Relaxed surfaces of ScCa15BSe15O48 (P1)

Miller indices refer to the conventional cell with roughly a = 12.7 Å, b = 13.4 Å, c = 8.1 Å, alpha = 90.3°, beta = 127.3°, gamma = 89.7°. A slab's termination, or an adsorbate's site, needn't be the most stable one. Unless it was free, the lattice is the bulk crystal's, which may come from another functional.

A (100) slab (2 B, 30 Ca, 96 O, 2 Sc and 30 Se atoms), relaxed in r2SCAN with the first 82 atoms held:
160
Lattice="8.1377 0 0 0.0964 13.4845 0 0 0 34.4084" pbc="T T F"
O 1.416 7.092 11.697
O 3.817 12.754 12.406
O 7.782 3.749 12.643
O 3.758 6.051 12.673
O 7.823 10.505 12.687
Se 1.321 10.948 12.827
Se 5.393 12.157 12.768
Se 1.252 4.253 12.861
Se 5.326 5.442 12.871
O 6.168 13.446 13.547
O 2.024 2.916 13.561
O 6.177 6.686 13.634
O 2.101 9.649 13.553
Ca 6.179 9.041 13.73
Ca 2.278 0.62 13.877
Ca 6.343 2.283 13.893
Ca 2.277 7.378 13.932
O 5.166 11.169 14.139
O 5.194 4.372 14.206
O 1.291 11.999 14.196
O 1.191 5.234 14.266
O 0.176 0.997 15.083
O 4.244 1.875 15.081
O 4.239 8.616 15.109
O 0.246 7.735 15.155
Ca 3.128 3.999 15.43
Ca 3.151 10.72 15.417
Ca 7.305 12.369 15.376
Ca 7.244 5.67 15.477
O 7.439 3.325 15.748
O 7.375 10.057 15.677
O 3.433 13.051 15.739
O 3.375 6.295 15.777
Se 4.167 0.856 16.458
Se 0.092 2.015 16.468
Se 4.156 7.607 16.501
Se 0.066 8.806 16.475
O 5.769 0.324 16.655
O 1.699 2.516 16.692
O 5.752 7.089 16.742
O 1.64 9.401 16.733
O 3.947 3.689 17.712
O 3.997 10.411 17.666
O 7.992 5.951 17.793
O 8.157 12.707 17.782
Se 5.548 11.023 17.918
Se 5.529 4.25 17.951
Se 1.45 5.404 17.986
Se 1.588 12.11 18.014
O 6.322 2.944 18.691
O 2.277 6.686 18.715
O 6.389 9.79 18.705
O 2.511 13.34 18.769
Ca 6.516 0.642 18.986
Ca 2.52 2.267 18.991
Ca 6.483 7.42 19.065
Ca 2.569 9.009 19.097
O 1.363 4.343 19.334
O 5.424 5.275 19.322
O 5.327 12.111 19.255
O 1.517 11.155 19.444
O 4.388 0.887 20.223
O 0.462 1.794 20.172
O 4.417 8.032 20.197
O 0.447 8.591 20.24
Ca 7.45 3.966 20.52
Sc 3.513 12.29 20.479
Ca 3.464 5.833 20.561
Ca 7.476 10.653 20.596
O 3.849 10.29 20.72
O 3.662 3.3 20.821
O 7.594 6.284 20.84
O 7.677 12.997 20.789
B 4.724 9.195 20.901
Se 0.373 0.722 21.504
O 1.949 0.058 21.642
Se 4.392 1.976 21.572
Se 0.283 7.548 21.599
O 6.032 2.392 21.715
O 5.853 9.3 21.668
O 1.846 6.955 21.853
O 4.247 12.617 22.562
O 3.525 3.547 7.699
Se 5.03 4.273 7.731
O 3.494 10.332 7.675
Se 4.997 11.044 7.721
Se 0.939 5.681 7.787
O 7.534 6.324 7.845
Se 1.086 12.34 7.872
O 7.724 13.066 7.876
O 6.042 3.067 8.409
O 6.024 9.893 8.446
O 2.088 0.013 8.51
O 1.954 6.873 8.466
Ca 6.085 0.827 9.022
Ca 2.09 2.381 8.979
O 0.968 4.544 9.112
O 4.987 5.356 9.093
Ca 6.046 7.582 9.078
Ca 2.153 9.114 9.141
O 4.893 12.198 9.058
O 1.144 11.358 9.318
O 3.942 1.01 10.108
O 0.019 1.948 10.082
O 3.981 8.136 10.141
O 8.135 8.733 10.139
Ca 7.038 4.146 10.291
Sc 3.091 12.4 10.288
Ca 3.015 5.909 10.362
Ca 7.043 10.823 10.395
O 3.444 10.408 10.649
O 3.218 3.409 10.749
O 7.132 6.437 10.785
B 4.318 9.314 10.806
O 7.236 13.155 10.752
Se 8.105 0.879 11.422
O 1.544 0.221 11.47
Se 3.989 2.09 11.468
O 5.632 2.505 11.503
Se 7.992 7.699 11.512
O 5.493 9.418 11.493
O 0.054 3.619 22.829
O 4.156 5.903 22.864
O 0.118 10.375 22.872
Se 1.764 10.811 22.927
Se 5.82 12.006 22.852
Se 1.669 4.125 22.963
Se 5.729 5.29 22.97
O 2.481 2.797 23.633
O 2.585 9.517 23.622
O 6.627 13.295 23.597
O 6.621 6.528 23.693
Ca 6.602 8.871 23.938
Ca 2.714 0.514 24.129
Ca 6.769 2.102 24.125
Ca 2.693 7.267 24.18
O 5.62 11.031 24.24
O 5.646 4.226 24.318
O 1.769 11.863 24.292
O 1.643 5.101 24.376
O 0.602 0.891 25.289
O 4.683 1.685 25.319
Ca 7.729 12.169 25.342
O 0.631 7.621 25.366
O 4.677 8.419 25.371
Ca 3.57 3.882 25.455
Ca 7.672 5.468 25.473
Ca 3.606 10.605 25.467
O 7.663 9.923 25.898
O 7.751 3.184 26.029
O 3.769 12.88 26.009
O 3.672 6.128 26.084
O 6.324 13.401 26.628
Se 4.699 0.588 26.676
Se 0.608 1.954 26.673
O 2.15 2.599 26.664
O 6.209 6.643 26.732
Se 4.689 7.331 26.739
Se 0.537 8.774 26.654
O 2.053 9.492 26.653

A (100) slab (2 B, 30 Ca, 96 O, 2 Sc and 30 Se atoms), relaxed in r2SCAN with the first 85 atoms held:
160
Lattice="8.1377 0 0 0.0964 13.4845 0 0 0 34.6235" pbc="T T F"
O 5.34 0.46 11.759
O 1.269 2.653 11.796
O 5.323 7.226 11.846
O 1.21 9.537 11.838
O 3.518 3.826 12.816
O 3.567 10.548 12.77
O 7.563 6.087 12.898
O 7.728 12.843 12.886
Se 5.119 11.159 13.023
Se 5.1 4.387 13.055
Se 1.021 5.54 13.09
Se 1.159 12.247 13.118
O 5.893 3.081 13.795
O 1.848 6.823 13.819
O 5.959 9.926 13.81
O 2.081 13.477 13.873
Ca 6.087 0.778 14.09
Ca 2.09 2.404 14.096
Ca 6.054 7.556 14.169
Ca 2.139 9.145 14.201
O 0.934 4.48 14.438
O 4.995 5.411 14.426
O 4.897 12.248 14.359
O 1.087 11.291 14.548
O 3.959 1.023 15.327
O 0.033 1.93 15.276
O 3.988 8.168 15.301
O 8.155 8.728 15.344
Ca 7.02 4.102 15.624
Sc 3.084 12.426 15.583
Ca 3.035 5.969 15.665
Ca 7.047 10.79 15.701
O 3.419 10.426 15.824
O 3.233 3.436 15.926
O 7.165 6.42 15.944
O 7.247 13.133 15.893
B 4.295 9.332 16.006
Se 8.082 0.859 16.608
O 1.52 0.194 16.746
Se 3.963 2.113 16.676
Se 7.991 7.684 16.704
O 5.603 2.528 16.819
O 5.424 9.436 16.772
O 1.416 7.092 16.957
O 3.817 12.754 17.666
O 7.782 3.749 17.903
O 3.758 6.051 17.933
O 7.823 10.505 17.947
Se 5.393 12.157 18.029
Se 1.252 4.253 18.121
Se 5.326 5.442 18.131
Se 1.321 10.948 18.088
O 2.024 2.916 18.822
O 2.101 9.649 18.814
O 6.168 13.446 18.807
O 6.177 6.686 18.894
Ca 6.179 9.041 18.991
Ca 2.278 0.62 19.137
Ca 6.343 2.283 19.153
Ca 2.277 7.378 19.192
O 5.166 11.169 19.399
O 5.194 4.372 19.467
O 1.191 5.234 19.526
O 1.291 11.999 19.456
O 0.176 0.997 20.343
O 4.244 1.875 20.341
O 0.246 7.735 20.415
O 4.239 8.616 20.369
Ca 7.305 12.369 20.637
Ca 3.128 3.999 20.69
Ca 7.244 5.67 20.738
Ca 3.151 10.72 20.677
O 7.375 10.057 20.937
O 7.439 3.325 21.008
O 3.375 6.295 21.037
O 3.433 13.051 20.999
Se 4.167 0.856 21.718
Se 0.092 2.015 21.729
Se 0.066 8.806 21.735
Se 4.156 7.607 21.761
O 5.769 0.324 21.915
O 1.699 2.516 21.952
O 5.752 7.089 22.003
O 1.64 9.401 21.994
O 3.997 10.411 22.927
O 7.325 3.582 7.906
Se 0.715 4.259 7.897
Se 4.808 5.642 7.916
O 3.271 6.3 7.922
O 7.354 10.351 7.938
Se 0.759 10.992 7.889
Se 4.846 12.394 7.877
O 3.323 13.083 7.886
O 1.759 9.774 8.542
O 5.773 0.101 8.554
O 1.725 3.055 8.567
O 5.808 6.851 8.595
Ca 1.805 0.803 9.156
Ca 5.889 2.364 9.157
Ca 1.826 7.523 9.157
Ca 5.896 9.11 9.16
O 4.816 11.304 9.235
O 4.798 4.555 9.276
O 0.711 5.345 9.261
O 0.794 12.077 9.255
O 7.843 1.13 10.262
O 3.781 2.013 10.254
O 7.882 7.897 10.302
O 3.79 8.753 10.263
Ca 2.735 10.894 10.446
Ca 6.853 12.476 10.438
Ca 2.703 4.161 10.47
Ca 6.786 5.761 10.51
O 6.979 3.447 10.946
O 2.903 6.452 10.951
O 6.911 10.184 10.962
O 2.969 13.197 10.952
Se 3.735 0.998 11.639
Se 7.796 2.145 11.651
Se 3.72 7.752 11.663
Se 7.786 8.92 11.686
O 3.943 3.691 23.008
O 7.955 5.923 23.112
Se 5.558 11.043 23.101
Se 1.519 12.109 23.137
O 8.09 12.718 23.055
Se 5.531 4.258 23.185
Se 1.41 5.359 23.209
O 6.463 9.819 23.824
O 6.369 2.947 23.873
O 2.28 6.625 23.909
O 2.497 13.316 23.863
Ca 2.532 2.233 24.305
Ca 2.493 8.944 24.345
Ca 6.5 0.657 24.42
Ca 6.446 7.49 24.517
O 5.345 12.098 24.466
O 1.364 4.297 24.568
O 5.462 5.247 24.59
O 1.523 11.135 24.562
O 4.299 8 25.426
Sc 3.393 12.175 25.473
O 4.321 0.851 25.577
O 0.577 1.642 25.577
O 0.489 8.509 25.643
Ca 7.436 4.019 25.671
Ca 3.428 5.757 25.721
Ca 7.485 10.624 25.762
B 4.682 9.207 26.047
O 3.742 10.274 25.966
O 3.611 3.3 26.187
O 7.616 12.916 26.237
O 7.445 6.256 26.301
O 5.915 9.349 26.551
O 6.104 2.44 26.72
O 2.09 13.098 26.771
Se 0.537 0.502 26.869
Se 4.486 2.017 26.88
O 1.827 6.604 27.029
Se 0.367 7.406 26.997
